Relaxed structures from a DFT study of an O vacancy holding one H in amorphous In-Ga-Zn oxide (In:Ga:Zn = 3:2:1)

They can include metastable forms and reference structures, such as a clean host or a free molecule. Learned potentials proposed many of the starting structures, and made any amorphous part.

A periodic cell (Ga24HIn36O101Zn12, charge +1), relaxed in r2SCAN:
174
Lattice="13.0886 0 0 0 13.0886 0 0 0 13.0886" pbc="T T T"
H 10.73 0.566 0.021
O 2.761 0.601 0.085
O 5.12 2.88 0.125
O 8.32 9.923 0.072
O 3.063 10.792 0.142
O 3.728 5.323 0.39
Ga 7.606 8.241 0.359
In 12.566 7.365 0.538
O 3.235 8.111 0.624
O 0.046 1.169 0.925
O 11.582 5.386 1.02
O 10.842 8.518 0.978
In 7.15 11.482 1.148
O 8.114 4.7 1.222
O 0.491 9.238 1.166
O 5.446 10.301 1.194
Ga 1.798 1.466 1.411
Ga 8.424 2.789 1.391
O 10.233 2.966 1.447
Zn 4.638 6.822 1.392
O 5.684 0.081 1.512
O 11.208 11.387 1.543
In 3.756 12.205 1.493
In 0.673 4.738 1.745
O 2.125 3.249 1.796
In 4.202 3.776 1.763
Zn 11.724 1.934 2.007
O 7.795 7.568 2.11
Zn 2.092 8.398 2.19
O 5.483 5.365 2.442
O 0.74 6.718 2.405
Ga 7.249 5.806 2.5
O 2.773 0.561 2.663
In 12.596 10.237 2.698
Zn 10.127 12.418 2.716
In 10.505 4.558 2.762
In 9.775 8.192 2.77
O 8.371 11.758 2.765
O 7.72 2.194 2.954
O 12.429 3.664 2.982
Zn 4.963 9.541 2.958
Zn 6.002 1.268 3.114
O 4.017 7.866 3.17
O 3.716 11.063 3.302
O 11.288 0.653 3.375
O 4.612 2.673 3.599
O 10.252 6.364 3.612
O 0.571 11.756 3.666
O 1.169 9.089 3.784
O 11.033 9.498 3.836
Ga 12.881 0.216 4.133
O 0.84 1.735 4.133
O 6.271 10.388 4.178
O 7.424 5.324 4.265
In 2.954 1.51 4.508
In 0.696 7.084 4.487
Ga 7.686 11.998 4.479
O 6.05 12.976 4.506
Ga 0.149 3.387 4.614
O 9.784 3.632 4.609
Ga 8.524 2.217 4.767
In 5.757 4.134 4.848
O 1.106 4.954 4.803
O 8.771 8.29 4.787
In 2.126 10.741 4.752
Ga 4.785 11.635 4.844
O 8.907 0.343 4.914
O 3.941 5.232 4.939
Ga 3.962 7.139 4.873
In 8.954 6.221 5.332
O 6.803 2.441 5.486
O 3.236 12.742 5.454
In 6.968 9.007 5.551
O 5.544 7.435 5.74
In 10.216 9.646 5.716
O 2.382 7.405 5.786
O 4.008 10.223 5.83
O 8.404 10.867 5.815
O 12.474 0.166 5.949
Ga 2.545 4.587 5.952
O 2.292 2.728 6.152
O 12.335 3.208 6.199
O 12.734 7.586 6.169
In 10.36 0.226 6.462
Ga 10.571 3.694 6.514
O 1.006 10.476 6.533
Zn 6.03 1.054 6.563
O 10.451 5.537 6.563
O 9.45 2.233 6.681
O 11.103 11.207 6.73
O 5.828 4.606 6.985
O 7.861 6.88 7.086
Ga 12.88 11.716 7.149
O 5.957 12.283 7.118
In 0.336 1.689 7.218
Ga 6.098 6.414 7.208
Ga 11.494 6.872 7.337
In 1.27 8.561 7.271
Zn 3.055 12.66 7.418
O 10.328 8.359 7.458
Zn 4.99 10.381 7.478
O 6.724 9.488 7.582
O 2.479 5.017 7.737
In 7.787 11.436 7.847
O 4.113 1.185 7.893
O 1.165 12.905 7.866
O 9.176 12.993 8.185
O 11.647 1.108 8.294
O 6.659 1.766 8.423
Ga 6.173 3.595 8.526
Zn 0.677 4.823 8.533
In 8.269 8.254 8.63
In 8.753 2.037 8.7
O 10.493 3.699 8.739
O 12.277 5.953 8.7
O 5.412 6.913 8.814
O 2.757 8.413 8.765
O 12.889 8.627 8.816
O 3.893 11.315 8.77
O 0.815 2.928 8.889
In 2.976 2.615 8.987
In 11.144 9.704 9.032
O 12.278 11.485 9.045
In 3.38 6.369 9.053
O 9.111 10.214 9.053
In 5.345 0.028 9.246
O 7.863 4.005 9.153
O 4.654 3.843 9.531
Ga 9.392 4.883 9.644
O 9.435 6.724 9.685
O 6.849 11.798 9.716
In 10.704 12.758 9.713
Ga 3.243 9.91 9.834
In 11.789 2.463 9.943
In 0.895 12.493 9.996
O 2.422 0.789 10.094
O 1.528 5.754 10.217
In 13.045 7.185 10.276
O 9.801 1.471 10.463
O 7.493 8.644 10.588
O 1.757 10.698 10.556
O 12.501 0.625 10.94
In 5.827 7.434 10.915
O 4.025 6.328 11.033
In 7.995 10.729 11.039
O 4.961 0.943 11.108
O 10.748 9.095 11.094
O 4.418 9.231 11.107
O 2.805 3.183 11.328
Ga 9.932 7.474 11.322
O 9.856 11.788 11.424
O 12.373 3.645 11.526
Zn 1.153 4.148 11.477
Ga 3.22 1.361 11.621
O 9.576 4.568 11.569
O 6.537 5.396 11.602
In 4.686 4.334 11.696
O 11.558 6.58 11.706
O 0.875 8.089 11.938
Zn 9.124 0.566 12.112
In 2.472 6.688 12.344
O 12.656 11.427 12.347
Ga 11.267 4.819 12.376
O 7.436 12.471 12.44
Ga 8.087 5.221 12.492
In 1.219 10.153 12.501
O 8.713 6.998 12.61
Ga 12.258 0.102 12.739
In 6.159 1.102 12.776
O 8.025 2.007 12.912
O 0.861 5.502 12.934
In 10.735 10.361 12.864
Ga 4.386 9.444 12.97
O 5.829 7.906 13.083

A periodic cell (Ga24HIn36O101Zn12, charge +1), relaxed in HSE06:
174
Lattice="13.0886 0 0 0 13.0886 0 0 0 13.0886" pbc="T T T"
H 10.721 0.506 0.07
O 2.75 0.586 0.126
O 5.126 2.88 0.109
O 8.297 9.929 0.069
O 3.034 10.771 0.166
O 3.745 5.318 0.382
Ga 7.596 8.252 0.369
In 12.576 7.364 0.542
O 3.233 8.098 0.617
O 0.051 1.147 0.945
O 11.61 5.406 1.031
O 10.83 8.483 0.961
In 7.134 11.488 1.127
O 8.115 4.695 1.232
O 0.469 9.243 1.165
O 5.428 10.32 1.186
Ga 8.47 2.797 1.378
O 10.276 2.981 1.442
Zn 4.652 6.825 1.388
O 5.677 0.079 1.482
Ga 1.795 1.462 1.458
In 3.759 12.195 1.482
O 11.174 11.311 1.572
In 4.23 3.78 1.75
O 2.157 3.253 1.806
In 0.721 4.757 1.783
Zn 11.767 1.953 2.063
O 7.804 7.567 2.11
Zn 2.087 8.41 2.168
O 5.51 5.369 2.416
O 0.738 6.746 2.391
Ga 7.274 5.802 2.52
O 2.842 0.565 2.654
In 10.586 4.565 2.748
In 12.59 10.221 2.716
O 8.34 11.777 2.743
Zn 10.109 12.413 2.678
In 9.789 8.163 2.76
O 7.736 2.159 2.91
O 12.499 3.683 3.023
Zn 4.963 9.58 2.963
Zn 5.996 1.265 3.08
O 4.05 7.892 3.163
O 3.707 11.088 3.314
O 11.268 0.627 3.374
O 4.639 2.692 3.592
O 10.162 6.327 3.599
O 0.535 11.732 3.715
O 1.187 9.107 3.77
O 11.07 9.4 3.855
O 0.845 1.674 3.982
Ga 12.855 0.205 4.147
O 6.267 10.413 4.199
O 7.426 5.32 4.287
In 2.961 1.515 4.472
O 9.812 3.548 4.497
In 0.718 7.13 4.476
Ga 7.666 11.978 4.462
O 6.046 12.992 4.506
Ga 0.354 3.352 4.634
Ga 8.517 2.183 4.689
O 1.133 5.042 4.734
O 8.76 8.303 4.796
In 2.122 10.741 4.762
Ga 4.76 11.676 4.848
O 8.872 0.334 4.92
In 5.763 4.141 4.862
O 3.992 5.287 4.934
Ga 3.993 7.188 4.868
In 8.92 6.263 5.355
O 6.845 2.47 5.465
O 3.235 12.789 5.472
In 6.972 9.039 5.559
In 10.218 9.637 5.712
O 2.406 7.466 5.76
O 5.564 7.47 5.758
O 3.999 10.271 5.837
O 8.409 10.867 5.807
O 2.157 2.858 5.897
Ga 2.554 4.703 5.908
O 12.461 0.219 5.967
O 12.388 3.209 6.144
Ga 10.609 3.67 6.244
O 12.766 7.558 6.178
In 10.338 0.214 6.43
Zn 6.154 1.038 6.524
O 10.45 5.492 6.501
O 0.998 10.474 6.539
O 11.112 11.239 6.627
O 9.523 2.248 6.659
O 5.833 4.615 6.995
O 7.861 6.88 7.121
Ga 12.864 11.718 7.133
O 5.976 12.306 7.132
Ga 6.093 6.424 7.22
In 0.25 1.697 7.294
Ga 11.498 6.826 7.3
In 1.262 8.561 7.28
O 10.361 8.337 7.441
Zn 3.032 12.686 7.443
Zn 4.994 10.404 7.483
O 6.734 9.506 7.579
O 2.46 5.136 7.677
In 7.802 11.433 7.845
O 1.128 12.91 7.882
O 4.064 1.202 7.965
O 9.176 13.003 8.15
O 11.627 1.125 8.37
O 6.689 1.775 8.387
Ga 6.165 3.59 8.53
Zn 0.697 4.82 8.512
In 8.265 8.257 8.646
In 8.801 2.092 8.67
O 12.287 5.95 8.677
O 5.392 6.914 8.819
O 2.749 8.432 8.762
O 3.895 11.323 8.78
O 0.894 2.934 8.857
O 10.458 3.677 8.903
O 12.913 8.622 8.855
O 9.134 10.197 9.029
O 12.225 11.468 9.015
In 2.976 2.563 9.124
In 3.363 6.399 9.053
In 11.154 9.652 9.061
In 5.376 0.046 9.227
O 7.836 4.008 9.18
O 4.656 3.817 9.552
Ga 9.354 4.881 9.711
O 9.409 6.724 9.718
O 6.87 11.808 9.702
In 10.657 12.728 9.7
Ga 3.225 9.928 9.839
In 0.842 12.474 9.998
In 11.699 2.431 10.051
O 2.357 0.754 10.174
O 1.523 5.732 10.22
In 13.047 7.151 10.276
O 9.749 1.413 10.465
O 7.446 8.67 10.564
O 1.733 10.701 10.565
In 5.806 7.443 10.919
O 12.461 0.588 10.966
O 4.008 6.33 11.026
In 7.978 10.724 11.036
O 4.949 0.912 11.111
O 10.743 9.074 11.106
O 4.391 9.238 11.113
Ga 9.946 7.451 11.346
O 2.81 3.147 11.352
O 9.842 11.748 11.417
Zn 1.154 4.134 11.5
O 12.371 3.616 11.58
O 9.56 4.588 11.633
O 6.521 5.418 11.622
Ga 3.216 1.313 11.665
In 4.686 4.338 11.695
O 11.568 6.555 11.707
O 0.868 8.065 11.947
Zn 9.102 0.53 12.112
Ga 11.269 4.809 12.406
In 2.472 6.676 12.353
O 12.641 11.404 12.383
O 7.415 12.462 12.425
Ga 8.064 5.247 12.524
In 1.203 10.138 12.501
O 8.69 7.019 12.607
Ga 12.258 0.082 12.766
In 6.164 1.11 12.763
O 8.03 1.98 12.933
In 10.729 10.341 12.868
O 0.89 5.479 12.958
Ga 4.368 9.443 12.971
O 5.825 7.926 13.079

A periodic cell (Ga24In36O102Zn12), relaxed in r2SCAN:
174
Lattice="13.0886 0 0 0 13.0886 0 0 0 13.0886" pbc="T T T"
O 8.297 9.927 0.046
O 2.794 0.632 0.079
O 5.082 2.882 0.092
O 3.031 10.796 0.167
O 3.755 5.34 0.365
Ga 7.6 8.246 0.35
O 10.609 0.392 0.452
In 12.579 7.326 0.527
O 3.23 8.116 0.606
O 10.756 8.331 0.827
O 0.081 1.216 0.877
O 11.627 5.373 1.035
In 7.142 11.503 1.122
O 8.015 4.731 1.175
O 0.471 9.18 1.197
O 5.437 10.322 1.164
Ga 1.808 1.495 1.393
Ga 8.382 2.843 1.351
O 10.186 3.104 1.365
Zn 4.652 6.836 1.372
O 5.662 0.108 1.486
In 3.744 12.233 1.487
In 4.217 3.797 1.746
Zn 11.546 1.843 1.791
O 2.149 3.266 1.817
In 0.667 4.722 1.758
O 10.944 10.868 1.795
O 7.804 7.597 2.099
Zn 2.106 8.373 2.187
Zn 10.171 12.543 2.26
O 0.768 6.701 2.429
O 5.475 5.389 2.458
Ga 7.251 5.841 2.497
O 2.73 0.568 2.669
In 9.844 8.199 2.718
O 8.371 11.954 2.672
In 10.538 4.537 2.792
In 12.629 10.158 2.801
O 7.72 2.244 2.936
Zn 4.965 9.566 2.932
O 12.432 3.632 2.975
Zn 6.019 1.282 3.079
O 4.04 7.884 3.148
O 11.28 0.65 3.299
O 3.74 11.097 3.295
O 4.62 2.679 3.581
O 10.168 6.337 3.568
O 0.545 11.759 3.693
O 1.254 9.096 3.801
O 11.292 9.085 3.983
Ga 12.838 0.242 4.102
O 6.302 10.423 4.11
O 0.843 1.729 4.255
O 7.425 5.333 4.256
Ga 7.754 12.055 4.408
In 2.963 1.529 4.512
In 0.695 7.098 4.493
O 6.082 13.007 4.489
Ga 0.121 3.395 4.61
O 9.803 3.622 4.624
O 8.773 8.321 4.741
Ga 8.522 2.246 4.753
In 5.753 4.154 4.826
O 1.106 4.946 4.804
In 2.16 10.783 4.751
Ga 4.833 11.657 4.833
O 3.942 5.252 4.93
Ga 3.974 7.159 4.852
O 8.877 0.4 4.96
In 8.948 6.251 5.317
O 3.262 12.75 5.444
O 6.811 2.481 5.484
In 6.974 9.05 5.497
O 5.567 7.455 5.703
In 10.242 9.622 5.68
O 8.436 10.89 5.75
O 2.407 7.416 5.781
O 4.055 10.236 5.808
O 12.432 0.174 5.937
Ga 2.549 4.602 5.947
O 2.381 2.744 6.2
O 12.336 3.239 6.219
O 12.796 7.515 6.225
In 10.343 0.229 6.456
Zn 6.087 1.044 6.517
Ga 10.564 3.702 6.532
O 1.016 10.481 6.52
O 10.442 5.544 6.55
O 9.455 2.246 6.718
O 11.102 11.19 6.698
O 5.828 4.631 6.97
O 7.869 6.882 7.08
Ga 12.869 11.714 7.117
O 5.966 12.284 7.084
In 0.314 1.691 7.2
Ga 6.099 6.441 7.184
Ga 11.491 6.86 7.343
In 1.282 8.565 7.268
O 10.34 8.352 7.441
Zn 3.061 12.664 7.403
O 6.742 9.5 7.533
Zn 4.999 10.384 7.481
O 2.45 5.056 7.726
In 7.804 11.432 7.803
O 1.163 12.91 7.827
O 4.114 1.172 7.896
O 9.18 12.989 8.187
O 11.662 1.098 8.326
O 6.667 1.773 8.398
Ga 6.178 3.605 8.499
Zn 0.656 4.83 8.529
In 8.276 8.257 8.621
In 8.758 2.037 8.726
O 12.245 5.944 8.722
O 10.498 3.701 8.763
O 5.395 6.942 8.782
O 2.754 8.438 8.768
O 12.903 8.633 8.817
O 3.879 11.315 8.757
In 2.965 2.622 8.93
O 0.806 2.933 8.872
In 3.367 6.389 9.032
In 11.147 9.695 9.024
O 9.119 10.211 9.019
O 12.276 11.486 9.02
O 7.863 4.008 9.147
In 5.365 0.045 9.219
O 4.646 3.84 9.493
Ga 9.392 4.891 9.649
O 9.43 6.73 9.694
O 6.845 11.793 9.668
In 10.682 12.735 9.735
Ga 3.213 9.936 9.843
In 11.776 2.442 9.967
In 0.884 12.508 9.953
O 2.382 0.817 10.082
O 1.513 5.762 10.215
In 13.021 7.188 10.277
O 9.8 1.454 10.489
O 7.444 8.685 10.537
O 1.731 10.727 10.588
In 5.818 7.449 10.896
O 12.465 0.558 10.974
O 4.015 6.345 11.004
In 7.984 10.751 11.021
O 4.944 0.946 11.076
O 10.797 9.048 11.072
O 4.392 9.253 11.105
O 2.791 3.201 11.303
Ga 9.964 7.444 11.35
O 9.869 11.708 11.399
Zn 1.133 4.158 11.473
O 6.509 5.396 11.531
Ga 3.21 1.382 11.597
O 12.363 3.607 11.561
O 9.555 4.561 11.573
In 4.668 4.338 11.661
O 11.564 6.51 11.698
O 0.869 8.087 11.932
Zn 9.159 0.59 12.22
In 2.474 6.69 12.329
Ga 11.235 4.768 12.417
O 7.427 12.491 12.409
Ga 8.039 5.217 12.454
O 8.642 6.997 12.54
In 1.194 10.135 12.537
O 12.612 11.371 12.554
In 6.145 1.115 12.742
Ga 12.269 0.078 12.773
O 7.963 2.082 12.869
O 0.89 5.496 12.947
In 10.7 10.302 12.886
Ga 4.368 9.461 12.963
O 5.82 7.913 13.067

A periodic cell (Ga24HIn36O101Zn12, net moment 1 μB), relaxed in r2SCAN:
174
Lattice="13.0886 0 0 0 13.0886 0 0 0 13.0886" pbc="T T T"
O 5.855 7.966 0.01
O 8.352 9.997 0.024
O 2.848 0.625 0.107
O 5.193 2.937 0.124
O 3.115 10.814 0.144
O 3.758 5.343 0.387
Ga 7.624 8.342 0.406
In 12.587 7.352 0.539
O 3.269 8.143 0.617
O 0.14 1.174 0.919
O 11.576 5.361 1.004
O 10.857 8.486 0.96
O 8.891 0.294 1.079
In 7.311 11.651 1.132
O 0.522 9.229 1.163
O 5.539 10.396 1.188
O 10.191 2.861 1.287
Ga 1.871 1.481 1.434
Ga 8.559 2.075 1.432
O 8.286 4.849 1.367
Zn 4.672 6.856 1.391
O 5.741 0.145 1.477
O 11.253 11.312 1.536
In 3.853 12.207 1.502
O 2.149 3.279 1.811
In 4.232 3.816 1.774
In 0.626 4.72 1.758
Zn 11.738 1.911 1.932
O 7.768 7.676 2.157
Zn 2.134 8.415 2.192
O 5.512 5.404 2.431
O 0.736 6.715 2.392
Ga 7.277 5.865 2.545
Zn 10.038 12.465 2.479
In 10.287 4.521 2.563
O 2.858 0.573 2.672
In 12.619 10.223 2.709
In 9.792 8.191 2.769
O 12.324 3.65 2.933
Zn 5.044 9.578 2.932
O 8.447 11.375 2.863
O 7.661 2.228 2.997
Zn 5.957 1.267 3.127
O 4.061 7.899 3.167
O 11.265 0.631 3.299
O 3.755 11.064 3.314
O 4.61 2.699 3.607
O 10.175 6.298 3.551
O 0.573 11.761 3.683
O 1.207 9.091 3.778
O 11.175 9.312 3.885
Ga 12.835 0.216 4.097
O 0.834 1.723 4.083
O 7.377 5.381 4.324
O 6.245 10.338 4.29
O 6.087 12.922 4.436
In 2.946 1.518 4.518
Ga 0.118 3.374 4.524
O 9.73 3.558 4.492
In 0.676 7.092 4.462
Ga 7.705 11.896 4.463
O 1.091 4.932 4.738
In 2.144 10.755 4.745
Ga 8.463 2.154 4.77
O 8.809 8.286 4.797
O 8.874 0.305 4.918
In 5.752 4.135 4.858
O 3.932 5.233 4.926
Ga 3.967 7.144 4.857
Ga 4.812 11.624 4.898
In 8.969 6.23 5.322
O 6.766 2.423 5.514
O 3.258 12.76 5.46
In 6.999 8.944 5.59
In 10.256 9.623 5.703
O 2.374 7.391 5.753
O 5.515 7.428 5.784
O 8.443 10.824 5.847
O 12.453 0.179 5.932
Ga 2.514 4.595 5.922
O 3.955 10.243 5.881
O 12.323 3.188 6.122
O 2.28 2.731 6.155
Ga 10.546 3.655 6.232
O 12.755 7.517 6.186
In 10.338 0.205 6.448
O 10.442 5.467 6.544
O 0.993 10.458 6.517
Zn 6.026 1.031 6.586
O 9.455 2.244 6.674
O 11.115 11.198 6.716
O 5.834 4.588 6.995
O 5.953 12.247 7.041
O 7.86 6.894 7.069
Ga 12.887 11.715 7.126
In 0.308 1.697 7.205
Ga 6.105 6.393 7.222
Ga 11.495 6.806 7.33
In 1.296 8.544 7.256
Zn 3.075 12.646 7.413
O 10.354 8.313 7.455
Zn 5.002 10.358 7.492
O 6.726 9.467 7.602
O 2.459 5.056 7.703
In 7.8 11.423 7.814
O 1.172 12.912 7.842
O 4.141 1.175 7.902
O 9.181 12.999 8.193
O 11.625 1.122 8.306
O 6.696 1.741 8.434
Ga 6.169 3.559 8.527
Zn 0.69 4.821 8.543
In 8.286 8.238 8.634
In 8.806 2.055 8.745
O 12.264 5.92 8.716
O 2.805 8.405 8.742
O 5.445 6.873 8.844
O 12.932 8.615 8.812
O 3.908 11.324 8.778
O 0.829 2.918 8.874
In 2.978 2.59 8.992
O 10.428 3.638 8.958
In 11.173 9.681 9.013
O 9.137 10.197 9.032
O 12.293 11.475 9.026
In 3.401 6.353 9.05
O 7.814 3.992 9.223
In 5.36 0.028 9.274
O 4.642 3.849 9.519
O 6.813 11.727 9.639
O 9.411 6.7 9.723
In 10.722 12.744 9.711
Ga 9.328 4.859 9.768
Ga 3.285 9.892 9.829
In 11.809 2.438 9.994
In 0.938 12.453 9.969
O 2.466 0.761 10.101
O 1.539 5.745 10.216
In 13.044 7.176 10.277
O 1.793 10.665 10.548
O 9.752 1.373 10.585
O 7.498 8.643 10.571
O 12.582 0.614 10.891
In 5.856 7.429 10.946
O 4.039 6.337 11.035
In 7.973 10.712 10.999
O 5.005 1.025 11.1
O 10.824 9.056 11.071
O 4.455 9.237 11.114
O 2.818 3.183 11.336
Ga 9.945 7.473 11.339
O 9.889 11.694 11.392
Zn 1.173 4.16 11.505
Ga 3.252 1.365 11.625
O 12.401 3.618 11.575
In 4.709 4.355 11.689
O 9.526 4.57 11.678
O 6.569 5.423 11.707
O 11.562 6.548 11.699
O 0.892 8.078 11.932
Zn 9.184 0.322 12.185
O 12.739 11.421 12.311
O 7.311 12.493 12.255
Ga 11.259 4.793 12.372
In 2.493 6.701 12.363
In 1.28 10.136 12.51
O 8.71 7.086 12.635
Ga 12.384 0.102 12.707
Ga 8.104 5.296 12.667
In 6.247 1.19 12.756
In 10.796 10.334 12.846
H 10.93 0.591 13.017
O 0.884 5.51 12.956
Ga 4.458 9.488 12.985

A periodic cell (Ga24HIn36O101Zn12, net moment 1 μB), relaxed in HSE06:
174
Lattice="13.0886 0 0 0 13.0886 0 0 0 13.0886" pbc="T T T"
O 5.852 7.976 0.003
O 8.332 9.996 0.02
O 2.865 0.626 0.135
O 5.193 2.934 0.108
O 3.083 10.799 0.172
O 3.766 5.336 0.374
Ga 7.619 8.34 0.405
In 12.59 7.349 0.541
O 3.263 8.132 0.61
O 0.154 1.171 0.913
O 8.892 0.306 1.05
O 11.589 5.364 1.004
O 10.847 8.457 0.95
In 7.29 11.652 1.122
O 0.499 9.225 1.163
O 5.521 10.403 1.178
O 10.207 2.866 1.297
Ga 1.876 1.49 1.444
Ga 8.579 2.076 1.425
O 8.294 4.853 1.363
Zn 4.679 6.856 1.381
O 5.723 0.138 1.475
In 3.835 12.207 1.503
O 11.223 11.258 1.555
O 2.167 3.288 1.811
In 4.254 3.819 1.758
In 0.649 4.729 1.768
Zn 11.759 1.913 1.948
O 7.784 7.671 2.15
Zn 2.123 8.419 2.176
O 5.533 5.406 2.401
O 0.736 6.718 2.394
Ga 7.294 5.858 2.55
Zn 10.03 12.464 2.451
In 10.313 4.52 2.559
O 2.859 0.576 2.677
In 12.609 10.214 2.722
In 9.802 8.165 2.764
O 12.356 3.664 2.941
Zn 5.04 9.598 2.93
O 8.406 11.42 2.852
O 7.671 2.211 2.98
Zn 5.96 1.268 3.12
O 4.081 7.909 3.159
O 11.274 0.611 3.289
O 3.735 11.075 3.316
O 10.12 6.278 3.547
O 4.624 2.716 3.595
O 0.543 11.745 3.723
O 1.2 9.101 3.765
O 11.16 9.29 3.884
Ga 12.831 0.219 4.115
O 0.836 1.715 4.069
O 7.376 5.375 4.331
O 6.231 10.359 4.297
In 2.949 1.532 4.506
Ga 0.171 3.378 4.53
O 9.751 3.527 4.461
In 0.715 7.103 4.461
Ga 7.689 11.907 4.465
O 6.073 12.939 4.464
Ga 8.467 2.156 4.744
O 1.121 4.954 4.716
O 8.795 8.286 4.811
In 2.132 10.743 4.752
O 8.858 0.314 4.926
In 5.756 4.137 4.871
O 3.966 5.265 4.931
Ga 3.995 7.169 4.852
Ga 4.782 11.647 4.877
In 8.946 6.244 5.338
O 6.787 2.441 5.506
O 3.257 12.79 5.462
In 6.998 8.973 5.585
O 2.4 7.465 5.719
In 10.246 9.623 5.698
O 5.539 7.449 5.787
O 8.44 10.832 5.84
O 12.44 0.216 5.95
Ga 2.541 4.624 5.908
O 3.947 10.287 5.886
O 2.307 2.776 6.087
O 12.351 3.201 6.116
Ga 10.569 3.652 6.176
O 12.795 7.489 6.188
In 10.325 0.199 6.425
O 10.448 5.462 6.506
O 0.984 10.452 6.521
Zn 6.076 1.028 6.577
O 11.117 11.225 6.636
O 9.496 2.248 6.672
O 5.84 4.596 7.005
O 7.867 6.877 7.103
Ga 12.873 11.715 7.109
O 5.984 12.266 7.093
In 0.273 1.703 7.248
Ga 6.103 6.403 7.229
Ga 11.508 6.792 7.307
In 1.291 8.542 7.26
O 10.387 8.312 7.437
Zn 3.069 12.656 7.419
Zn 5.016 10.387 7.487
O 2.434 5.189 7.647
O 6.74 9.474 7.59
In 7.821 11.414 7.821
O 1.152 12.908 7.845
O 4.132 1.161 7.953
O 9.197 12.997 8.175
O 11.633 1.139 8.358
O 6.713 1.75 8.422
Ga 6.167 3.561 8.532
Zn 0.712 4.82 8.521
In 8.284 8.236 8.639
In 8.818 2.069 8.724
O 12.277 5.92 8.698
O 2.787 8.422 8.745
O 0.903 2.924 8.842
O 5.424 6.878 8.842
O 12.941 8.603 8.835
O 3.916 11.321 8.789
O 10.415 3.634 9.007
In 3.386 6.385 9.05
In 11.18 9.643 9.037
O 9.155 10.172 9.016
O 12.257 11.459 8.998
In 2.992 2.539 9.062
O 7.809 3.986 9.232
In 5.392 0.016 9.265
O 4.642 3.821 9.529
O 6.854 11.735 9.646
O 9.405 6.703 9.734
In 10.704 12.726 9.701
Ga 9.31 4.863 9.784
Ga 3.268 9.906 9.836
In 0.907 12.442 9.956
O 2.42 0.74 10.148
In 11.74 2.409 10.058
O 1.539 5.732 10.218
In 13.054 7.148 10.275
O 7.461 8.652 10.546
O 9.739 1.354 10.571
O 1.778 10.677 10.56
O 12.557 0.578 10.904
In 5.839 7.431 10.948
O 4.027 6.336 11.028
In 7.97 10.694 11.005
O 4.995 0.983 11.099
O 10.807 9.05 11.084
O 4.429 9.241 11.122
O 2.826 3.156 11.348
Ga 9.954 7.457 11.35
O 9.879 11.675 11.382
Zn 1.177 4.147 11.504
Ga 3.254 1.334 11.643
O 12.396 3.611 11.578
In 4.707 4.356 11.684
O 9.526 4.589 11.692
O 6.558 5.429 11.711
O 11.573 6.542 11.696
O 0.889 8.06 11.937
Zn 9.157 0.298 12.164
O 12.723 11.395 12.345
O 7.29 12.485 12.261
Ga 11.265 4.795 12.377
In 2.493 6.691 12.366
In 1.265 10.122 12.511
O 8.692 7.091 12.619
Ga 12.386 0.081 12.72
Ga 8.093 5.302 12.67
In 6.226 1.177 12.757
In 10.79 10.321 12.852
O 0.897 5.495 12.963
Ga 4.438 9.488 12.987
H 10.934 0.551 13.066
